Relaxed structures from a DFT study of the reaction Ti-O + NH3 → Ti-NH2 + H-O of one molecule with one Ti-O bond in amorphous TiO2

They can include metastable forms, forms that only their symmetry keeps from distorting, and reference structures, such as a clean host or a free molecule. Many lattices were held, and may come from another functional. Learned potentials proposed many of the starting structures, and made any amorphous part.

A cell of the film after the reaction (3 H, 1 N, 72 O and 36 Ti atoms), relaxed in r2SCAN+rVV10:
112
Lattice="10.4854 0.1051 0.0141 0.1136 10.9797 0.2415 0.0164 0.2388 10.7109" pbc="T T T"
O 7.127 3.555 0.125
O 10.247 3.564 0.113
Ti 0.618 5.157 0.116
Ti 5.434 0.343 0.174
O 5.89 7.73 0.303
O 4.702 3.191 0.624
O 0.417 7.022 0.643
O 3.703 0.922 0.842
Ti 2.499 10.486 0.829
O 2.303 4.025 0.896
Ti 7.324 8.933 0.992
Ti 3.931 4.981 1.066
Ti 9.78 10.72 1.155
O 6.499 1.273 1.332
O 3.522 6.715 1.299
O 9.653 1.474 1.503
Ti 4.558 8.171 1.693
Ti 6.481 3.222 1.84
O 5.701 9.845 1.807
Ti 9.813 3.292 1.96
O 10.438 5.184 1.991
O 8.17 10.365 1.985
O 1.518 0.16 2.082
O 8.133 7.633 2.134
O 2.96 9.14 2.074
O 5.433 4.815 2.315
O 10.404 9.07 2.347
Ti 10.11 7.063 2.446
O 8.168 3.62 2.523
O 5.514 7.392 3.029
Ti 6.732 0.27 3.064
H 9.957 0.652 3.103
H 1.464 3.558 3.137
O 0.837 2.802 3.157
O 6.121 2.229 3.405
O 3.015 4.963 3.468
O 1.169 7.196 3.55
Ti 1.261 9.383 3.552
Ti 1.891 1.152 3.741
O 3.43 2.145 3.767
Ti 4.857 5.683 3.908
O 9.045 6.331 3.877
Ti 7.382 7.498 3.925
N 0.161 11.06 4.025
O 7 9.332 4.126
O 8.015 0.663 4.244
O 5.308 0.198 4.491
Ti 2.048 5.942 4.607
O 2.578 10.459 4.645
Ti 4.909 2.16 4.787
O 6.489 6.046 4.823
O 3.722 6.866 4.851
H 10.084 11.043 4.86
O 0.45 4.939 5
O 5.034 4.138 5.16
O 0.691 8.994 5.369
O 1.543 1.456 5.633
O 8.409 7.804 5.554
Ti 9.39 6.077 5.741
O 9.454 2.557 5.764
Ti 6.196 9.85 5.794
Ti 8.404 1.127 6.03
O 6.733 2.013 5.966
O 5.328 8.386 6.008
Ti 0.493 3.36 6.213
O 2.32 3.67 6.422
Ti 1.623 10.588 6.363
Ti 6.123 4.933 6.479
Ti 9.602 9.002 6.486
O 4.311 1.855 6.618
O 8.009 5.221 6.696
O 2.289 6.353 6.652
Ti 3.834 7.509 6.733
O 7.899 10.011 6.652
O 10.236 10.914 6.708
O 10.243 7.241 6.887
O 2.908 9.125 6.904
O 10.329 4.875 7.339
O 5.16 6.146 7.343
Ti 2.665 2.244 7.481
Ti 5.981 1.626 7.641
O 2.428 0.259 7.744
O 5.438 10.639 7.67
O 6.022 3.6 7.837
O 7.697 0.866 7.91
O 0.725 2.38 7.971
Ti 1.084 6.215 8.049
O 9.604 9.166 8.387
Ti 3.902 9.938 8.405
Ti 8.701 4.973 8.542
O 4.312 8.068 8.585
O 7.029 8.364 8.623
O 8.821 3.247 8.808
O 1.395 7.881 8.831
Ti 7.941 9.992 8.807
O 3.362 2.989 9.012
O 7.032 5.625 9.128
Ti 5.862 7.143 9.244
O 1.835 5.335 9.429
O 5.632 1.827 9.504
O 9.867 6.124 9.473
Ti 10.243 2.25 9.567
Ti 5.774 3.961 9.724
O 9.41 0.678 9.87
Ti 0.176 8.523 9.949
O 4.767 5.568 10.13
O 6.794 10.436 10.243
O 3.932 10.223 10.251
O 1.477 1.603 10.44
Ti 2.921 2.685 10.744
O 8.879 9.229 10.656
O 0.963 9.964 10.739
